Relaxed structures: amorphous SiO2/HfO2 with an oxide layer of 75% W and 25% La

Each slab has the added oxide between SiO2 below and HfO2 above. Learned potentials melted, quenched and relaxed it. DFT then relaxed only its middle, for up to 12 steps.

A slab (Hf24La2O117Si24W6), relaxed in r2SCAN:
173
Lattice="10.5 0 0 0 10.5 0 0 0 30" pbc="T T F"
O 4.976 3.59 5.046
O 7.311 4.863 5.097
O 5.118 6.359 5.106
O 5.819 0.955 5.247
O 6.064 8.851 5.158
O 8.28 0.032 5.378
O 0.345 1.408 5.425
O 8.697 2.614 5.352
O 3.318 1.573 5.524
Si 5.746 4.946 5.562
Si 4.845 2.131 5.798
Si 5.002 7.804 5.836
O 3.46 8.271 5.761
Si 6.719 10.214 5.783
Si 9.296 1.217 5.928
Si 8.514 4.124 5.91
O 9.864 5.05 5.855
Si 1.825 1.175 6.102
O 1.703 10.051 6.108
O 1.164 7.209 6.313
Si 2.095 8.552 6.588
Si 0.31 5.913 6.887
O 5.679 4.941 7.195
O 5.481 2.404 7.308
O 1.847 2.175 7.39
O 7.958 3.794 7.406
O 5.318 7.782 7.436
O 6.62 9.999 7.42
O 9.252 0.925 7.558
O 1.253 4.799 7.619
Si 6.4 3.652 7.879
O 9.771 6.56 7.912
O 2.117 8.838 8.186
Si 1.799 3.466 8.368
Si 5.643 9.071 8.369
O 8.858 8.914 8.586
O 4.357 10.012 8.687
Si 8.94 0.013 8.861
O 3.188 3.886 9.159
Si 9.469 7.488 9.188
Si 2.83 9.87 9.277
O 6.559 3.502 9.43
O 0.791 2.937 9.55
O 7.678 0.582 9.741
O 2.406 0.893 9.737
O 6.211 8.51 9.759
O 10.181 0.088 9.913
O 8.431 6.646 10.09
O 0.324 7.635 10.077
Si 1.565 1.991 10.642
O 2.499 9.064 10.621
Si 3.501 4.016 10.779
Si 6.391 3.543 10.999
O 3.638 5.545 11.248
Si 7.39 0.678 11.345
O 4.854 3.309 11.283
Si 1.261 8.235 11.252
Si 6.027 8.537 11.38
Si 10.216 0.092 11.548
O 2.418 3.07 11.5
O 7.005 4.915 11.541
Si 7.989 6.265 11.611
O 7.148 2.27 11.719
O 0.666 1.356 11.82
O 4.582 7.964 11.781
O 6.241 10.122 11.77
O 7.134 7.58 12.066
O 0.316 9.226 12.125
O 8.75 0.348 12.158
O 1.998 7.204 12.23
Si 3.572 6.798 12.287
O 9.113 5.768 12.611
La 8.627 3.778 13.607
O 3.967 6.504 13.82
O 0.325 3.265 14.027
O 6.683 4.815 14.348
O 2.568 4.7 14.842
O 7.52 0.154 15.012
O 2.305 1.642 15.064
W 1.583 3.185 15.275
O 1.938 7.545 15.31
W 3.207 6.375 15.578
O 8.357 3.898 15.974
W 6.75 5.107 16.116
O 4.967 5.497 16.228
O 4.225 7.924 16.374
O 9.401 1.369 16.541
O 7.604 6.624 16.453
W 8.145 0.074 16.604
O 4.806 1.082 16.573
O 0.584 3.368 16.796
O 9.146 9.062 16.949
O 3.119 3.308 17.006
O 2.319 5.886 17.182
O 6.589 9.218 17.23
W 3.755 1.776 17.72
Hf 8.816 3.009 17.827
O 6.761 4.167 17.792
La 1.204 8.192 17.785
O 7.373 1.216 17.938
W 5.029 8.446 17.938
O 2.462 0.486 17.958
Hf 8.045 7.702 18.28
Hf 1.558 4.397 18.435
O 5.941 7.073 18.573
O 9.894 7.139 18.619
O 9.991 4.506 18.681
O 3.404 8.337 18.839
O 10.058 1.969 19.199
O 4.902 2.149 19.151
O 5.184 9.852 19.272
O 2.304 2.755 19.382
O 0.372 9.662 19.396
O 4.331 5.291 19.52
O 7.919 9.199 19.619
Hf 1.275 0.925 19.679
Hf 6.263 4.809 19.726
O 7.659 3.029 19.834
O 1.468 5.833 19.828
O 7.884 6.068 19.848
Hf 6.585 0.745 19.86
Hf 9.916 5.91 20.404
O 2.837 0.662 20.886
Hf 9.456 9.526 20.905
Hf 9.199 2.429 21.007
Hf 3.816 2.638 21.04
Hf 3.871 9.215 20.992
O 8.097 0.685 21.137
Hf 3.301 6.07 21.076
O 2.463 7.917 21.246
O 0.103 0.785 21.419
O 5.352 0.81 21.425
O 5.532 3.919 21.379
O 10.215 4.144 21.386
O 5.054 7.63 21.382
O 10.135 7.694 21.36
O 2.777 4.182 21.565
O 4.08 2.44 23.073
O 9.331 2.435 23.073
O 4.083 5.932 23.068
O 9.33 5.937 23.068
O 4.08 9.449 23.066
O 9.329 9.448 23.064
O 1.356 2.438 23.272
O 6.606 2.434 23.262
O 1.353 5.935 23.265
O 6.604 5.93 23.269
O 1.353 9.439 23.262
O 6.603 9.434 23.265
Hf 0.237 0.688 23.557
Hf 5.487 0.685 23.554
Hf 0.239 4.184 23.56
Hf 5.487 4.181 23.559
Hf 0.24 7.687 23.552
Hf 5.493 7.683 23.555
Hf 2.824 9.439 24.649
Hf 2.824 2.436 24.659
Hf 8.071 2.432 24.655
Hf 2.825 5.935 24.651
Hf 8.075 5.931 24.654
Hf 8.076 9.436 24.651
O 4.113 0.688 25.028
O 9.362 0.684 25.029
O 4.115 4.186 25.032
O 9.363 4.186 25.028
O 4.117 7.688 25.021
O 9.367 7.689 25.021
O 1.671 0.685 25.083
O 6.92 0.685 25.08
O 1.675 4.189 25.086
O 6.923 4.18 25.084
O 1.678 7.687 25.074
O 6.928 7.683 25.08

A slab (Hf24La2O117Si24W6), relaxed in r2SCAN:
173
Lattice="10.5 0 0 0 10.5 0 0 0 31" pbc="T T F"
O 4.485 0.013 5.088
O 4.401 7.62 5.151
O 4.502 2.638 5.635
O 2.312 8.982 5.729
Si 3.951 9.093 5.687
O 3.802 5.15 5.83
Si 5.057 1.201 6.085
O 6.688 1.162 6.25
Si 4.222 6.594 6.432
O 2.048 3.235 6.463
Si 3.596 3.694 6.479
O 0.42 6.954 6.865
Si 1.615 8.083 6.938
O 8.996 0.065 7.137
O 10.227 4.294 7.088
O 5.656 6.439 7.174
O 4.698 9.013 7.151
O 2.917 7.122 7.346
O 8.428 6.353 7.364
Si 7.608 0.792 7.566
O 4.47 0.941 7.603
Si 0.862 3.185 7.563
Si 9.959 5.845 7.604
O 0.477 1.61 7.746
O 0.916 9.347 7.739
Si 10.395 0.1 8
O 4.059 3.789 8.026
Si 6.963 6.134 8.066
Si 5.059 10.08 8.299
O 8.03 2.126 8.438
O 6.933 4.547 8.357
O 6.671 10.283 8.465
O 1.39 3.783 8.99
O 10.422 6.121 9.182
Si 7.408 3.34 9.286
Si 3.03 3.69 9.323
O 6.938 6.936 9.471
O 4.14 9.601 9.573
O 10.049 10.483 9.552
O 1.992 7.775 9.935
O 3.252 2.262 10.07
O 6.145 2.794 10.144
O 8.592 3.792 10.297
O 4.503 7.114 10.348
Si 0.693 6.876 10.383
Si 3.481 8.339 10.392
O 3.287 4.813 10.489
Si 6.054 6.992 10.842
O 10.2 7.728 11.34
O 6.491 0.585 11.464
La 10.498 0.011 11.637
Si 6.152 2.153 11.635
O 1.138 5.763 11.583
O 6.36 8.428 11.563
Si 3.224 2.199 11.687
O 6.222 5.662 11.746
Si 8.848 3.338 11.839
Si 2.485 4.883 11.916
O 3.252 8.782 11.936
O 9.767 2.081 12.009
O 2.644 0.75 12.056
O 4.701 2.428 12.306
O 2.203 3.321 12.271
O 7.272 3.077 12.459
O 9.172 4.67 12.692
W 6.91 9.734 12.838
O 8.655 9.707 12.831
Hf 9.794 6.636 13.046
Si 3.033 9.966 13.011
O 3.128 5.532 13.244
O 7.946 6.916 13.166
Hf 7.078 5.171 13.491
O 1.559 9.798 13.655
O 6.526 0.671 13.931
O 4.152 10.137 14.075
O 10.459 8.024 14.25
O 6.396 8.718 14.269
O 5.427 5.58 14.496
Si 3.845 5.548 14.718
Si 0.631 9.308 14.899
O 8.968 5.6 15.063
O 7.114 3.484 15.299
O 10.328 0.13 15.353
O 10.356 2.856 15.524
Hf 5.631 10.139 15.507
O 3.302 6.815 15.595
O 3.408 4.293 15.698
O 1.626 8.914 16.143
O 7.485 0.571 16.289
O 2.097 1.466 16.327
O 0.73 6.349 16.254
O 5.184 1.644 16.407
O 9.191 8.091 16.53
W 0.344 1.595 16.554
W 6.999 2.348 16.622
W 8.97 6.315 16.695
O 3.958 10.033 16.764
O 7.232 6.233 17.026
W 2.003 7.327 16.964
O 6.392 8.871 17.066
Si 3.482 4.378 17.32
O 8.581 2.523 17.554
W 3.727 1.008 17.749
O 4.794 5.179 17.832
Hf 8.244 9.606 17.751
O 10.011 0.267 17.896
O 2.19 5.15 18.012
Hf 5.61 7.25 18.047
O 3.599 7.577 18.04
O 3.546 2.936 18.072
O 9.739 5.355 18.087
O 0.633 2.558 18.27
O 6.309 2.928 18.293
O 1.105 7.784 18.539
O 2.246 0.369 18.736
O 8.469 8.07 18.99
O 4.817 0.647 19.065
O 7.549 0.254 19.246
Hf 0.753 4.383 19.221
Hf 7.965 2.382 19.631
O 6.304 6.188 19.584
Hf 0.489 0.849 19.685
Hf 5.485 4.272 19.703
O 5.328 8.549 19.731
Hf 10.121 7.693 19.986
La 2.98 8.961 20.154
O 7.311 4.04 20.424
O 10.11 9.772 20.528
O 9.84 2.341 20.55
O 0.04 5.734 20.567
Hf 6.168 10.275 20.831
O 1.702 3.693 20.918
O 4.211 5.496 20.858
O 6.698 1.717 20.965
O 4.634 3.04 21.197
Hf 5.578 7.071 21.249
O 1.289 8.055 21.315
O 1.586 0.833 21.417
O 4.285 0.041 21.664
O 6.878 8.597 21.769
O 9.408 7.613 21.893
Hf 3.313 4.263 22.241
O 3.979 7.835 22.165
Hf 0.592 2.492 22.372
Hf 5.928 2.445 22.733
Hf 0.217 6.061 22.679
O 6.572 6.189 22.737
Hf 0.097 9.383 22.652
O 6.749 0.388 22.841
O 2.204 5.758 22.986
Hf 3.107 0.667 23.221
O 10.297 4.092 23.267
Hf 7.97 7.71 23.302
O 10.256 0.924 23.364
O 2.355 2.595 23.393
O 4.989 4.219 23.495
O 1.822 9.722 23.525
O 7.777 2.799 23.559
O 0.735 7.633 23.773
Hf 2.827 7.791 23.776
O 8.912 9.39 23.92
O 4.824 1.41 24.045
O 9.033 6.132 24.009
Hf 8.545 1.048 24.479
Hf 5.631 5.932 24.518
O 3.944 9.524 24.477
Hf 5.863 9.975 24.458
O 6.429 8.003 24.629
Hf 8.669 4.175 24.694
O 3.877 6.664 25.02
O 7.015 4.934 25.492
O 7.103 0.356 25.649
O 9.268 2.519 25.598

A slab (Hf24La2O117Si24W6), relaxed in r2SCAN:
173
Lattice="10.5 0 0 0 10.5 0 0 0 31" pbc="T T F"
O 0.985 2.749 5.49
O 1.237 5.369 5.617
O 4.037 5.784 5.688
O 2.299 7.861 5.842
O 2.121 0.061 5.864
O 10.129 0.573 5.865
O 9.185 4.072 6.073
Si 1.067 1.28 6.199
Si 0.334 4.105 6.188
O 6.572 4.59 6.176
Si 2.515 6.272 6.165
O 6.233 7.219 6.236
O 8.583 8.67 6.17
O 7.373 2.01 6.252
Si 5.492 5.781 6.502
Si 7.741 3.559 6.704
Si 1.964 9.177 6.739
O 6.373 9.893 6.709
Si 9.562 9.841 6.778
Si 7.108 8.425 6.869
Si 7.122 0.737 7.267
O 0.416 9.106 7.289
O 8.574 0.166 7.795
O 1.441 1.63 7.768
O 0.587 4.054 7.788
O 2.531 6.176 7.783
O 5.068 5.57 8.062
O 2.905 9.26 8.065
O 3.155 3.699 8.333
O 7.752 3.458 8.36
O 7.347 8.009 8.428
O 6.284 1.317 8.524
Si 1.657 3.068 8.505
Si 3.575 5.255 8.617
Si 6.946 2.487 9.427
Si 2.67 9.218 9.66
O 1.377 8.282 9.887
Si 7.707 8.413 9.948
O 10.319 0.617 10.03
O 7.681 10.023 10.044
O 1.308 2.729 10.077
O 2.409 0.233 10.201
O 3.511 5.594 10.198
O 0.181 5.846 10.282
O 9.205 7.956 10.296
O 4.06 8.732 10.307
O 8.161 1.975 10.423
O 5.858 3.177 10.37
Si 8.823 0.477 10.634
Si 0.218 7.409 10.62
Si 1.207 1.166 10.686
O 6.537 7.876 10.92
La 9.57 4.187 11.31
Si 5.103 8.402 11.51
Si 3.706 5.7 11.832
Si 5.806 3.367 12.024
O 9.108 10.421 12.082
O 4.461 7.093 12.236
O 0.561 7.662 12.193
O 1.233 1.28 12.285
O 4.581 4.406 12.29
O 5.335 9.785 12.341
O 7.243 3.964 12.457
O 2.274 5.673 12.595
O 5.487 1.925 12.747
O 10.152 5.368 13.143
O 9.781 2.717 13.177
Si 0.9 6.398 13.152
Si 5.776 0.444 13.42
Si 0.396 1.659 13.649
Si 8.792 10.188 13.647
O 7.375 0.509 13.799
O 8.665 8.588 13.913
O 10.144 0.355 14.291
O 6.242 8.667 14.596
La 8.189 3.897 14.681
O 1.091 6.986 14.667
O 4.939 0.271 14.825
O 1.432 2.218 14.764
O 7.471 6.247 15.052
W 7.724 7.931 15.458
O 3.789 8.308 15.926
O 1.987 4.99 15.957
O 8.515 9.836 16.04
O 9.056 2.155 16.095
O 9.856 4.831 16.08
W 5.097 9.359 16.128
W 0.372 6.236 16.241
W 2.04 3.2 16.28
O 9.472 7.434 16.283
O 6.428 3.833 16.352
O 3.651 2.767 16.697
O 6.551 8.312 16.921
W 9.108 0.678 17.059
O 4.654 10.266 17.643
O 1.079 2.951 17.68
O 0.18 0.377 17.877
W 6.192 4.709 17.869
O 0.868 6.39 17.946
O 7.572 5.821 18.101
O 7.754 0.805 18.172
O 4.557 5.425 18.168
O 6.496 3.737 19.313
Hf 4.292 0.151 19.68
O 6.135 9.45 19.75
O 2.39 9.751 19.692
O 2.664 1.688 19.87
O 9.447 7.128 19.923
O 2.538 7.177 19.891
O 9.451 9.785 19.925
Hf 0.727 0.5 19.979
O 5.857 1.447 20.031
O 9.458 1.784 19.964
Hf 0.751 6.06 19.983
Hf 7.676 0.309 20.216
Hf 4.023 5.841 20.184
O 6 6.587 20.159
O 9.823 4.624 20.318
Hf 7.955 5.748 20.267
O 2.166 4.65 20.363
O 4.459 4.16 21.17
Hf 2.683 2.938 21.37
Hf 5.991 2.885 21.401
Hf 9.388 3.012 21.448
Hf 6.003 8.255 21.38
Hf 2.481 8.547 21.406
O 4.283 9.492 21.383
O 7.639 4.164 21.527
Hf 9.509 8.478 21.473
O 0.757 9.654 21.583
O 7.697 9.408 21.728
O 7.746 1.667 21.847
O 0.795 2.083 21.77
O 0.764 7.07 21.807
O 4.176 7.033 21.868
O 7.834 6.965 21.875
O 4.266 1.797 21.954
O 2.503 0.041 23.496
O 6.012 0.044 23.494
O 9.513 0.044 23.49
O 2.501 5.293 23.498
O 6.01 5.298 23.494
O 9.508 5.297 23.501
O 2.506 2.565 23.696
O 6.008 2.569 23.686
O 9.507 2.571 23.688
O 2.516 7.818 23.693
O 6.015 7.821 23.685
O 9.518 7.819 23.693
Hf 0.754 1.451 23.979
Hf 4.258 1.453 23.982
Hf 7.76 1.453 23.975
Hf 0.765 6.701 23.987
Hf 4.265 6.704 23.98
Hf 7.764 6.704 23.981
Hf 2.506 4.036 25.082
Hf 6.01 4.038 25.076
Hf 9.507 4.037 25.081
Hf 2.516 9.287 25.082
Hf 6.017 9.286 25.077
Hf 9.518 9.289 25.077
O 4.261 0.078 25.45
O 7.769 0.078 25.445
O 4.257 5.328 25.448
O 0.759 0.075 25.451
O 0.753 2.884 25.508
O 4.261 2.888 25.507
O 7.756 2.887 25.504
O 0.759 5.326 25.458
O 7.756 5.33 25.453
O 0.769 8.134 25.514
O 4.271 8.136 25.508
O 7.764 8.137 25.506

A slab (Hf24La2O117Si24W6), relaxed in r2SCAN:
173
Lattice="10.5 0 0 0 10.5 0 0 0 30" pbc="T T F"
O 3.092 10.142 5.04
O 5.09 1.649 5.057
O 2.459 2.173 5.073
O 7.808 2.2 5.322
O 2.63 7.328 5.346
Si 3.602 1.123 5.542
O 10.441 2.784 5.637
O 6.095 4.151 5.583
O 2.141 4.635 5.73
O 9.418 0.23 5.8
Si 6.279 2.517 5.774
O 0.182 6.115 5.792
Si 3.26 8.761 5.89
Si 1.507 3.139 5.969
Si 9.194 1.832 6.098
Si 1.749 6.162 6.122
O 4.846 8.746 6.113
O 8.343 5.433 6.229
O 9.32 8.074 6.357
O 6.265 6.781 6.529
Si 6.777 5.261 6.574
Si 9.443 6.507 6.728
O 7.219 9.412 6.652
Si 8.832 9.543 6.753
Si 6.088 8.315 7.019
O 3.617 1.126 7.173
O 6.202 2.205 7.373
O 2.619 8.9 7.368
O 1.699 2.822 7.564
O 8.988 1.961 7.723
O 1.749 6.509 7.73
O 6.53 4.688 8.074
Si 3.077 2.262 8.2
O 4.138 3.494 8.3
O 9.324 9.931 8.252
O 9.465 6.393 8.36
Si 2.61 7.685 8.442
Si 5.746 3.326 8.451
O 5.972 8.357 8.652
O 3.969 6.852 8.756
Si 8.845 0.865 8.92
O 7.431 0.251 9.487
O 3.005 1.569 9.659
Si 5.2 7.269 9.694
O 6.582 3.299 9.847
O 1.95 8.209 9.815
Si 9.051 6.724 9.9
O 7.998 7.97 10.05
O 9.562 1.508 10.233
O 5.902 5.931 10.23
O 8.381 5.353 10.489
Si 7.621 9.484 10.533
Si 6.901 4.732 10.627
O 10.32 7.099 10.785
Si 3.736 1.307 11.082
O 5.289 1.757 11.109
O 4.577 7.872 11.062
Si 1.186 7.847 11.211
O 6.324 9.593 11.453
O 8.811 9.919 11.529
O 3.716 10.251 11.504
Si 9.118 0.999 11.743
Si 4.86 9.196 11.927
O 6.565 4.113 12.095
O 1.994 6.779 12.122
O 0.939 9.188 12.069
O 2.985 2.186 12.206
Si 6.305 2.485 12.18
O 7.765 1.778 12.25
O 10.347 1.007 12.779
O 2.555 4.55 13.216
Si 0.566 10.127 13.355
O 5.323 2.387 13.504
O 4.968 9.077 13.55
W 3.57 3.1 13.749
W 1.953 6.305 13.989
O 0.327 6.874 14.323
O 9.906 9.403 14.295
O 1.79 10.422 14.312
O 3.121 7.508 14.495
O 4.466 4.332 14.936
O 2.794 2.209 14.985
O 8.098 7.528 15.32
W 4.905 8.507 15.336
O 2.094 5.296 15.58
O 5.464 6.89 15.615
W 9.623 8.297 15.759
O 6.184 9.362 16.263
O 1.016 8.553 16.437
La 1.941 0.354 16.526
O 0.134 2.053 16.573
W 3.781 4.765 16.612
O 3.741 9.068 16.609
O 7.862 2.3 16.86
O 9.811 6.687 16.877
O 9.087 9.427 17.06
O 5.388 4.891 17.315
O 3.13 3.303 17.423
La 7.325 6.268 17.378
O 3.264 6.366 17.399
W 9.334 2.399 17.72
Hf 1.101 7.025 17.77
O 4.126 0.772 18.165
Hf 5.267 9.68 18.259
O 9.338 4.076 18.449
O 6.983 0.168 18.803
O 5.209 7.642 18.809
O 1.595 5.378 18.91
O 9.427 1.107 19.036
O 1.673 1.337 19.002
O 7.68 7.896 19.095
O 10.408 8.07 19.079
O 2.4 8.038 19.172
Hf 8.888 9.503 19.209
Hf 3.425 2.341 19.266
O 6.959 4.73 19.381
Hf 3.631 6.453 19.509
O 3.923 4.385 19.734
O 5.096 2.263 20.445
O 5.239 9.707 20.383
Hf 8.739 4.484 20.465
Hf 6.46 0.787 20.681
Hf 0.721 1.192 20.73
Hf 1.279 4.607 20.707
Hf 6.417 7.802 20.691
Hf 1.141 8.335 20.745
O 10.242 9.902 20.735
O 10.307 3.072 20.77
Hf 5.712 4.299 20.81
O 10.202 5.756 20.769
O 5.057 6.296 20.996
O 2.348 2.69 21.109
O 7.517 2.881 21.214
O 2.346 6.385 21.217
O 7.702 9.657 21.17
O 2.216 9.907 21.233
O 7.654 6.195 21.299
O 1.155 1.025 22.844
O 1.15 4.52 22.845
O 1.152 8.022 22.846
O 6.404 1.02 22.856
O 6.4 4.514 22.858
O 6.401 8.011 22.857
O 3.684 1.019 23.04
O 8.933 1.018 23.05
O 3.68 4.524 23.042
O 3.682 8.022 23.042
O 8.927 4.515 23.058
O 8.93 8.017 23.053
Hf 2.567 2.771 23.323
Hf 7.816 2.765 23.345
Hf 2.565 6.272 23.326
Hf 7.816 6.266 23.344
Hf 2.567 9.772 23.326
Hf 7.819 9.767 23.34
Hf 5.15 1.018 24.437
Hf 10.408 1.018 24.435
Hf 5.149 4.519 24.438
Hf 10.407 4.516 24.436
Hf 5.149 8.018 24.438
Hf 10.406 8.018 24.436
O 1.203 2.771 24.802
O 6.446 2.765 24.817
O 1.202 6.269 24.803
O 6.446 6.263 24.817
O 1.201 9.773 24.801
O 6.445 9.767 24.807
O 4.003 2.77 24.853
O 9.26 2.765 24.87
O 4.003 6.272 24.858
O 9.261 6.269 24.866
O 4.002 9.77 24.86
O 9.259 9.769 24.866

A slab (Hf24La2O117Si24W6), relaxed in r2SCAN:
173
Lattice="10.5 0 0 0 10.5 0 0 0 30" pbc="T T F"
O 4.387 8.602 5.001
O 2.157 7.042 5.141
O 7.006 9.18 5.166
O 1.742 9.541 5.219
O 4.971 0.527 5.411
O 9.665 8.575 5.428
Si 2.89 8.423 5.576
Si 5.517 9.542 5.718
O 10.315 5.756 5.821
O 10.125 0.453 5.948
O 5.868 2.868 5.855
O 2.182 4.626 5.88
O 7.888 6.806 5.925
O 8.047 4.34 6.025
Si 8.16 8.385 6
Si 0.329 9.527 6.038
Si 1.388 6 6.118
O 3.144 2.26 6.164
Si 4.702 1.822 6.322
O 0.4 2.81 6.339
Si 8.85 5.644 6.489
Si 1.938 3.24 6.643
Si 7.188 3.207 6.747
Si 9.874 1.693 6.92
O 8.286 2.009 6.903
O 3.113 8.473 7.193
O 5.635 9.435 7.331
O 1.496 6.551 7.65
O 8.072 8.752 7.594
O 0.643 9.047 7.576
O 4.987 1.571 7.915
O 8.966 5.626 8.113
Si 1.843 8.073 8.117
O 1.97 3.516 8.228
O 6.578 3.609 8.217
O 10.328 1.296 8.405
Si 6.776 9.222 8.458
O 4.237 4.198 9.084
O 6.239 0.023 9.496
Si 5.224 1.367 9.478
Si 2.967 3.29 9.53
Si 5.771 4.037 9.524
Si 9.637 5.025 9.499
O 6.625 7.943 9.457
O 9.9 3.423 9.655
O 1.94 8.197 9.656
O 3.623 1.785 9.903
Si 10.124 1.788 9.941
O 0.542 5.75 9.865
O 5.964 2.6 10.34
O 6.061 5.464 10.259
Si 5.822 7.053 10.52
O 1.043 1.283 10.648
O 4.312 7.579 10.594
O 8.92 1.213 10.794
O 2.336 4.081 10.816
O 8.715 5.406 10.806
Si 2.806 8.037 10.985
Si 1.405 5.368 11.186
O 2.739 9.576 11.486
O 2.179 6.713 11.722
Si 1.77 0.383 11.809
O 6.396 7.358 12.053
O 0.337 4.903 12.331
Si 9.22 4.869 12.275
O 2.732 1.462 12.591
O 8.433 3.602 12.745
O 0.62 10.201 12.719
La 7.869 1.463 12.806
O 5.436 0.867 12.992
O 8.697 6.081 13.353
W 6.979 6.605 13.62
W 4.01 1.254 13.946
O 3.212 9.945 14.139
Si 10.297 10.323 14.113
O 5.97 5.297 14.162
O 9.101 9.242 14.163
O 9.855 1.351 14.288
O 4.3 2.979 14.399
O 3.336 6.071 14.975
O 7.166 7.681 14.961
O 7.339 1.349 15.272
O 0.596 4.622 15.35
O 0.633 7.194 15.344
O 2.351 1.379 15.399
O 0.729 9.862 15.399
Si 2.3 10.249 15.445
O 4.83 0.606 15.702
Hf 9.308 7.881 15.745
Hf 4.568 4.509 15.833
W 1.795 5.838 15.906
La 0.433 2.552 16.282
O 8.617 3.511 16.43
O 6.097 3.384 16.581
O 2.811 4.199 16.589
O 3.016 9.552 16.7
W 7.546 1.933 16.889
O 8.678 6.395 17.022
O 5.621 5.893 17.09
O 5.641 8.711 17.093
O 9.307 8.94 17.311
W 4.726 10.219 17.273
O 9.163 1.143 17.358
Hf 7.39 4.859 17.434
O 1.857 6.425 17.6
O 6.356 0.771 17.729
O 1.381 0.804 18.132
Hf 10.226 10.185 18.549
O 3.898 0.634 18.683
O 7.555 3.26 18.735
Hf 5.635 7.297 18.744
O 3.968 8.594 18.921
O 0.907 3.016 18.99
O 3.683 3.108 19.047
O 7.342 8.394 18.99
O 0.439 8.244 19.143
Hf 9.068 7.287 19.243
O 7.109 5.826 19.314
W 2.399 1.843 19.377
Hf 2.305 7.27 19.498
O 4.212 6.094 19.597
O 9.008 0.072 19.942
O 9.533 5.404 19.85
Hf 7.59 4.16 20.502
O 1.917 5.561 20.476
Hf 0.413 4.175 20.601
Hf 3.867 4.417 20.602
O 5.797 0.303 20.653
O 2.427 0.62 20.684
Hf 7.379 9.612 20.657
Hf 4.119 9.752 20.668
O 5.703 3.632 20.991
O 8.873 8.019 21.038
O 5.654 8.242 20.988
O 2.253 3.06 21.064
O 9.216 3.119 21.106
O 2.522 8.329 21.099
O 0.467 4.263 22.727
O 3.968 4.263 22.729
O 7.469 4.26 22.728
O 0.475 9.514 22.723
O 3.974 9.508 22.724
O 7.469 9.512 22.726
O 0.468 1.737 22.921
O 3.971 1.735 22.914
O 7.466 1.734 22.919
O 0.465 6.986 22.922
O 3.968 6.984 22.924
O 7.473 6.982 22.916
Hf 2.219 2.852 23.207
Hf 5.717 2.854 23.209
Hf 9.217 2.852 23.209
Hf 2.218 8.1 23.207
Hf 5.721 8.1 23.208
Hf 9.218 8.102 23.207
Hf 0.47 0.265 24.307
Hf 3.971 0.264 24.305
Hf 7.467 0.267 24.31
Hf 0.464 5.514 24.312
Hf 3.965 5.514 24.314
Hf 7.469 5.516 24.311
O 2.222 1.41 24.73
O 5.716 1.415 24.737
O 9.216 1.415 24.736
O 2.216 4.218 24.683
O 5.715 4.222 24.684
O 9.216 4.222 24.683
O 2.212 6.661 24.736
O 5.721 6.663 24.735
O 9.214 6.666 24.742
O 2.223 9.469 24.678
O 5.722 9.472 24.68
O 9.222 9.475 24.675
